Relaxed crystal structures

Sc3InS6 (R3), relaxed in r2SCANh:
{"group": "R3", "cell": {"a": 6.491, "c": 17.581}, "sites": [["Sc", "3a", 0, 0, 0], ["Sc", "3a", 0, 0, 0.1963], ["Sc", "3a", 0, 0, 0.505], ["In", "3a", 0, 0, 0.7023], ["S", "9b", 0.0011, 0.6905, 0.5976], ["S", "9b", 0.0099, 0.3096, 0.0978]]}

Sc24In7AsS48 (R3), relaxed in r2SCANh:
{"group": "R3", "cell": {"a": 12.966, "c": 35.168}, "sites": [["Sc", "3a", 0, 0, 0], ["Sc", "3a", 0, 0, 0.0981], ["Sc", "3a", 0, 0, 0.2518], ["Sc", "3a", 0, 0, 0.4996], ["Sc", "3a", 0, 0, 0.5976], ["Sc", "3a", 0, 0, 0.7519], ["Sc", "9b", 0.0001, 0.4999, 0.0978], ["Sc", "9b", 0.0003, 0.5002, 0.7523], ["Sc", "9b", 0.003, 0.5021, 0.4997], ["Sc", "9b", 0.1665, 0.3335, 0.3329], ["Sc", "9b", 0.1659, 0.8323, 0.9312], ["Sc", "9b", 0.1673, 0.3345, 0.5853], ["In", "3a", 0, 0, 0.351], ["In", "9b", 0.0004, 0.4997, 0.8507], ["In", "9b", 0.1664, 0.8329, 0.684], ["As", "3a", 0, 0, 0.8502], ["S", "9b", 0.0006, 0.3448, 0.7986], ["S", "9b", 0.0006, 0.8454, 0.2984], ["S", "9b", 0.0044, 0.6551, 0.5486], ["S", "9b", 0.0048, 0.1548, 0.0487], ["S", "9b", 0.0051, 0.6547, 0.0485], ["S", "9b", 0.0056, 0.1556, 0.5485], ["S", "9b", 0.011, 0.8325, 0.132], ["S", "9b", 0.0115, 0.1836, 0.3818], ["S", "9b", 0.0116, 0.3335, 0.6315], ["S", "9b", 0.0115, 0.8326, 0.6316], ["S", "9b", 0.0126, 0.1781, 0.8817], ["S", "9b", 0.155, 0.1543, 0.7987], ["S", "9b", 0.1673, 0.6785, 0.1318], ["S", "9b", 0.1672, 0.6786, 0.632], ["S", "9b", 0.1713, 0.4868, 0.8819], ["S", "9b", 0.1715, 0.4883, 0.3818]]}

PrSc24In7S48 (R3), relaxed in r2SCANh:
{"group": "R3", "cell": {"a": 13.023, "c": 35.224}, "sites": [["Pr", "3a", 0, 0, 0], ["Sc", "3a", 0, 0, 0.1036], ["Sc", "3a", 0, 0, 0.257], ["Sc", "3a", 0, 0, 0.3552], ["Sc", "3a", 0, 0, 0.6024], ["Sc", "3a", 0, 0, 0.7579], ["Sc", "3a", 0, 0, 0.856], ["Sc", "9b", 0.0003, 0.4993, 0.103], ["Sc", "9b", 0.0004, 0.5017, 0.7571], ["Sc", "9b", 0.004, 0.4994, 0.2573], ["Sc", "9b", 0.0053, 0.5021, 0.3559], ["Sc", "9b", 0.1667, 0.8328, 0.1883], ["Sc", "9b", 0.1678, 0.8308, 0.9354], ["In", "3a", 0, 0, 0.5041], ["In", "9b", 0.0001, 0.4999, 0.5039], ["In", "9b", 0, 0.5006, 0.004], ["S", "9b", 0.0006, 0.3458, 0.0567], ["S", "9b", 0.0105, 0.8342, 0.8912], ["S", "9b", 0.0123, 0.8336, 0.3896], ["S", "9b", 0.0131, 0.335, 0.8889], ["S", "9b", 0.014, 0.1729, 0.6401], ["S", "9b", 0.0163, 0.677, 0.1402], ["S", "9b", 0.0174, 0.1792, 0.1395], ["S", "9b", 0.0186, 0.6798, 0.6398], ["S", "9b", 0.1414, 0.464, 0.6399], ["S", "9b", 0.1529, 0.0033, 0.3061], ["S", "9b", 0.1548, 0.0052, 0.807], ["S", "9b", 0.1551, 0.1544, 0.5561], ["S", "9b", 0.1611, 0.1552, 0.0581], ["S", "9b", 0.163, 0.4833, 0.1394], ["S", "9b", 0.1667, 0.6777, 0.8892], ["S", "9b", 0.168, 0.6796, 0.3904]]}

TlSc24In7S48 (R3), relaxed in r2SCANh:
{"group": "R3", "cell": {"a": 12.993, "c": 35.172}, "sites": [["Tl", "3a", 0, 0, 0], ["Sc", "3a", 0, 0, 0.1025], ["Sc", "3a", 0, 0, 0.2581], ["Sc", "3a", 0, 0, 0.3563], ["Sc", "3a", 0, 0, 0.6038], ["Sc", "3a", 0, 0, 0.7585], ["Sc", "3a", 0, 0, 0.8566], ["Sc", "9b", 0.0002, 0.4997, 0.104], ["Sc", "9b", 0.0001, 0.4998, 0.856], ["Sc", "9b", 0.0005, 0.5008, 0.758], ["Sc", "9b", 0.0013, 0.5005, 0.2579], ["Sc", "9b", 0.0016, 0.5016, 0.3569], ["Sc", "9b", 0.1666, 0.8313, 0.9366], ["In", "3a", 0, 0, 0.5051], ["In", "9b", 0.0003, 0.5, 0.0052], ["In", "9b", 0.1666, 0.334, 0.8381], ["S", "9b", 0.0114, 0.834, 0.8914], ["S", "9b", 0.0121, 0.334, 0.391], ["S", "9b", 0.0122, 0.3341, 0.8905], ["S", "9b", 0.0123, 0.8341, 0.3908], ["S", "9b", 0.0164, 0.1778, 0.6409], ["S", "9b", 0.0171, 0.1782, 0.1405], ["S", "9b", 0.0165, 0.6779, 0.141], ["S", "9b", 0.0169, 0.6789, 0.6407], ["S", "9b", 0.1544, 0.0047, 0.3073], ["S", "9b", 0.1539, 0.4762, 0.6409], ["S", "9b", 0.1548, 0.0051, 0.8077], ["S", "9b", 0.1554, 0.1543, 0.5574], ["S", "9b", 0.1578, 0.1564, 0.0579], ["S", "9b", 0.1622, 0.4833, 0.1407], ["S", "9b", 0.1666, 0.6777, 0.8905], ["S", "9b", 0.1672, 0.6788, 0.3911]]}

Sc24In7AlS48 (R3), relaxed in r2SCAN:
{"group": "R3", "cell": {"a": 12.96, "c": 35.16}, "sites": [["Sc", "3a", 0, 0, 0], ["Sc", "3a", 0, 0, 0.098], ["Sc", "3a", 0, 0, 0.252], ["Sc", "3a", 0, 0, 0.4995], ["Sc", "3a", 0, 0, 0.5975], ["Sc", "3a", 0, 0, 0.7526], ["Sc", "9b", 0.0001, 0.5005, 0.7521], ["Sc", "9b", 0.0024, 0.5021, 0.5971], ["Sc", "9b", 0.0048, 0.5024, 0.4999], ["Sc", "9b", 0.167, 0.3345, 0.4311], ["Sc", "9b", 0.1671, 0.3369, 0.5844], ["Sc", "9b", 0.1666, 0.8329, 0.3327], ["In", "3a", 0, 0, 0.3506], ["In", "9b", 0.0002, 0.4999, 0.3501], ["In", "9b", 0.0006, 0.4999, 0.8503], ["Al", "3a", 0, 0, 0.848], ["S", "9b", 0.0001, 0.3443, 0.2976], ["S", "9b", 0.0013, 0.3449, 0.7982], ["S", "9b", 0.0039, 0.654, 0.0488], ["S", "9b", 0.0051, 0.1552, 0.0486], ["S", "9b", 0.0051, 0.6558, 0.5484], ["S", "9b", 0.0059, 0.156, 0.5482], ["S", "9b", 0.0094, 0.8307, 0.1317], ["S", "9b", 0.0121, 0.1704, 0.881], ["S", "9b", 0.0117, 0.1841, 0.3817], ["S", "9b", 0.0117, 0.832, 0.631], ["S", "9b", 0.1521, 0.1467, 0.8013], ["S", "9b", 0.1559, 0.1558, 0.2981], ["S", "9b", 0.167, 0.6778, 0.1315], ["S", "9b", 0.1677, 0.6789, 0.6319], ["S", "9b", 0.1713, 0.486, 0.8817], ["S", "9b", 0.1726, 0.4892, 0.3818]]}

Sc24In7GaS48 (R3), relaxed in r2SCANh:
{"group": "R3", "cell": {"a": 12.956, "c": 35.097}, "sites": [["Sc", "3a", 0, 0, 0], ["Sc", "3a", 0, 0, 0.0981], ["Sc", "3a", 0, 0, 0.252], ["Sc", "3a", 0, 0, 0.4996], ["Sc", "3a", 0, 0, 0.5977], ["Sc", "3a", 0, 0, 0.7536], ["Sc", "9b", 0.0015, 0.5019, 0.5976], ["Sc", "9b", 0.0036, 0.5024, 0.4996], ["Sc", "9b", 0.1668, 0.3337, 0.333], ["Sc", "9b", 0.1673, 0.3354, 0.585], ["Sc", "9b", 0.1666, 0.8332, 0.0855], ["Sc", "9b", 0.1672, 0.8326, 0.4314], ["In", "3a", 0, 0, 0.3509], ["In", "9b", 0.0004, 0.4996, 0.8506], ["In", "9b", 0.0006, 0.5, 0.3508], ["Ga", "3a", 0, 0, 0.8522], ["S", "9b", 0.0002, 0.8448, 0.2983], ["S", "9b", 0.0011, 0.3451, 0.7985], ["S", "9b", 0.0041, 0.6543, 0.0488], ["S", "9b", 0.0048, 0.155, 0.0487], ["S", "9b", 0.0046, 0.6555, 0.5486], ["S", "9b", 0.0056, 0.1557, 0.5484], ["S", "9b", 0.0105, 0.8317, 0.1319], ["S", "9b", 0.0114, 0.3335, 0.6314], ["S", "9b", 0.0118, 0.1736, 0.8812], ["S", "9b", 0.0119, 0.1838, 0.3819], ["S", "9b", 0.0118, 0.8325, 0.6315], ["S", "9b", 0.1535, 0.1491, 0.8008], ["S", "9b", 0.1671, 0.6783, 0.1318], ["S", "9b", 0.1673, 0.6789, 0.6321], ["S", "9b", 0.1709, 0.4857, 0.8818], ["S", "9b", 0.1725, 0.489, 0.382]]}

Sc24In7SbS48 (R3), relaxed in r2SCANh:
{"group": "R3", "cell": {"a": 12.998, "c": 35.207}, "sites": [["Sc", "3a", 0, 0, 0], ["Sc", "3a", 0, 0, 0.0981], ["Sc", "3a", 0, 0, 0.2503], ["Sc", "3a", 0, 0, 0.4997], ["Sc", "3a", 0, 0, 0.5978], ["Sc", "3a", 0, 0, 0.7526], ["Sc", "9b", 0.0002, 0.5001, 0.2525], ["Sc", "9b", 0.0004, 0.5004, 0.4999], ["Sc", "9b", 0.0008, 0.5002, 0.598], ["Sc", "9b", 0.0008, 0.5004, 0.7526], ["Sc", "9b", 0.1665, 0.335, 0.4314], ["Sc", "9b", 0.1671, 0.3356, 0.3334], ["In", "3a", 0, 0, 0.8512], ["In", "9b", 0, 0.5004, 0.3513], ["In", "9b", 0.1667, 0.8323, 0.1842], ["Sb", "3a", 0, 0, 0.3492], ["S", "9b", 0.0003, 0.8453, 0.799], ["S", "9b", 0.001, 0.3456, 0.799], ["S", "9b", 0.0045, 0.1542, 0.0489], ["S", "9b", 0.0042, 0.8454, 0.2973], ["S", "9b", 0.0052, 0.1549, 0.5487], ["S", "9b", 0.0051, 0.6544, 0.0488], ["S", "9b", 0.0051, 0.6549, 0.5488], ["S", "9b", 0.0112, 0.8328, 0.1322], ["S", "9b", 0.0119, 0.1834, 0.8823], ["S", "9b", 0.0122, 0.1913, 0.3821], ["S", "9b", 0.012, 0.3335, 0.6321], ["S", "9b", 0.012, 0.8338, 0.632], ["S", "9b", 0.1672, 0.6781, 0.1317], ["S", "9b", 0.1669, 0.6785, 0.6321], ["S", "9b", 0.1706, 0.4874, 0.882], ["S", "9b", 0.1727, 0.4907, 0.3822]]}

LaSc24In7S48 (R3), relaxed in r2SCANh:
{"group": "R3", "cell": {"a": 13.034, "c": 35.172}, "sites": [["La", "3a", 0, 0, 0], ["Sc", "3a", 0, 0, 0.1054], ["Sc", "3a", 0, 0, 0.2594], ["Sc", "3a", 0, 0, 0.3577], ["Sc", "3a", 0, 0, 0.6048], ["Sc", "3a", 0, 0, 0.7606], ["Sc", "3a", 0, 0, 0.8588], ["Sc", "9b", 0.0004, 0.4992, 0.1057], ["Sc", "9b", 0.0009, 0.5023, 0.7594], ["Sc", "9b", 0.0043, 0.4989, 0.2598], ["Sc", "9b", 0.0063, 0.5026, 0.3586], ["Sc", "9b", 0.1665, 0.8325, 0.1906], ["Sc", "9b", 0.168, 0.8303, 0.9379], ["In", "3a", 0, 0, 0.5065], ["In", "9b", 0.1662, 0.3339, 0.8395], ["In", "9b", 0.1659, 0.8325, 0.3398], ["S", "9b", 0.0005, 0.346, 0.0594], ["S", "9b", 0.0102, 0.8348, 0.8944], ["S", "9b", 0.0125, 0.8335, 0.3921], ["S", "9b", 0.0135, 0.1719, 0.6427], ["S", "9b", 0.0135, 0.3354, 0.8912], ["S", "9b", 0.0157, 0.6769, 0.1427], ["S", "9b", 0.0178, 0.1789, 0.1417], ["S", "9b", 0.0189, 0.6802, 0.6423], ["S", "9b", 0.1373, 0.4606, 0.6427], ["S", "9b", 0.1523, 0.0027, 0.3086], ["S", "9b", 0.1548, 0.0053, 0.8098], ["S", "9b", 0.1551, 0.1547, 0.5585], ["S", "9b", 0.1604, 0.1552, 0.0599], ["S", "9b", 0.1634, 0.4832, 0.1418], ["S", "9b", 0.1668, 0.6778, 0.8915], ["S", "9b", 0.1684, 0.6798, 0.3931]]}

YSc24In7S48 (R3), relaxed in r2SCANh:
{"group": "R3", "cell": {"a": 12.999, "c": 35.213}, "sites": [["Y", "3a", 0, 0, 0], ["Sc", "3a", 0, 0, 0.0993], ["Sc", "3a", 0, 0, 0.2516], ["Sc", "3a", 0, 0, 0.3497], ["Sc", "3a", 0, 0, 0.5972], ["Sc", "3a", 0, 0, 0.7518], ["Sc", "3a", 0, 0, 0.85], ["Sc", "9b", 0, 0.4995, 0.0972], ["Sc", "9b", 0.0021, 0.4998, 0.2517], ["Sc", "9b", 0.002, 0.5006, 0.3498], ["Sc", "9b", 0.1662, 0.8324, 0.0852], ["Sc", "9b", 0.167, 0.3343, 0.9303], ["Sc", "9b", 0.1666, 0.8329, 0.1831], ["In", "3a", 0, 0, 0.4985], ["In", "9b", 0, 0.5002, 0.9984], ["In", "9b", 0.0011, 0.5012, 0.4987], ["S", "9b", 0.0005, 0.3451, 0.0509], ["S", "9b", 0.0113, 0.8334, 0.8845], ["S", "9b", 0.0122, 0.3343, 0.8839], ["S", "9b", 0.0119, 0.8336, 0.3842], ["S", "9b", 0.0156, 0.1758, 0.6344], ["S", "9b", 0.0166, 0.1793, 0.1344], ["S", "9b", 0.0172, 0.6776, 0.1345], ["S", "9b", 0.0173, 0.6788, 0.6343], ["S", "9b", 0.1543, 0.0046, 0.3008], ["S", "9b", 0.1548, 0.0051, 0.801], ["S", "9b", 0.1551, 0.1544, 0.5509], ["S", "9b", 0.1556, 0.4763, 0.6337], ["S", "9b", 0.159, 0.1547, 0.0526], ["S", "9b", 0.162, 0.4833, 0.1341], ["S", "9b", 0.1663, 0.6779, 0.8842], ["S", "9b", 0.1668, 0.6786, 0.3844]]}

BiSc24In7S48 (R3), relaxed in r2SCANh:
{"group": "R3", "cell": {"a": 13.013, "c": 35.203}, "sites": [["Bi", "3a", 0, 0, 0], ["Sc", "3a", 0, 0, 0.1004], ["Sc", "3a", 0, 0, 0.2528], ["Sc", "3a", 0, 0, 0.3509], ["Sc", "3a", 0, 0, 0.5984], ["Sc", "3a", 0, 0, 0.7532], ["Sc", "3a", 0, 0, 0.8513], ["Sc", "9b", 0.0026, 0.5001, 0.2527], ["Sc", "9b", 0.0034, 0.5012, 0.3511], ["Sc", "9b", 0.1665, 0.3334, 0.4318], ["Sc", "9b", 0.1674, 0.8319, 0.9313], ["Sc", "9b", 0.167, 0.8327, 0.0863], ["Sc", "9b", 0.1668, 0.833, 0.1843], ["In", "3a", 0, 0, 0.4997], ["In", "9b", 0, 0.5005, 0.9996], ["In", "9b", 0.0009, 0.5009, 0.4998], ["S", "9b", 0.0004, 0.3455, 0.0522], ["S", "9b", 0.0113, 0.8338, 0.8861], ["S", "9b", 0.0124, 0.3343, 0.885], ["S", "9b", 0.012, 0.8337, 0.3854], ["S", "9b", 0.015, 0.1752, 0.6354], ["S", "9b", 0.0168, 0.1794, 0.1356], ["S", "9b", 0.017, 0.6778, 0.1357], ["S", "9b", 0.0179, 0.6791, 0.6355], ["S", "9b", 0.1493, 0.4707, 0.6352], ["S", "9b", 0.1538, 0.0041, 0.3019], ["S", "9b", 0.1548, 0.0052, 0.8023], ["S", "9b", 0.155, 0.1543, 0.5519], ["S", "9b", 0.1618, 0.1557, 0.0546], ["S", "9b", 0.1621, 0.4834, 0.1353], ["S", "9b", 0.1664, 0.6777, 0.8852], ["S", "9b", 0.1677, 0.6792, 0.3857]]}
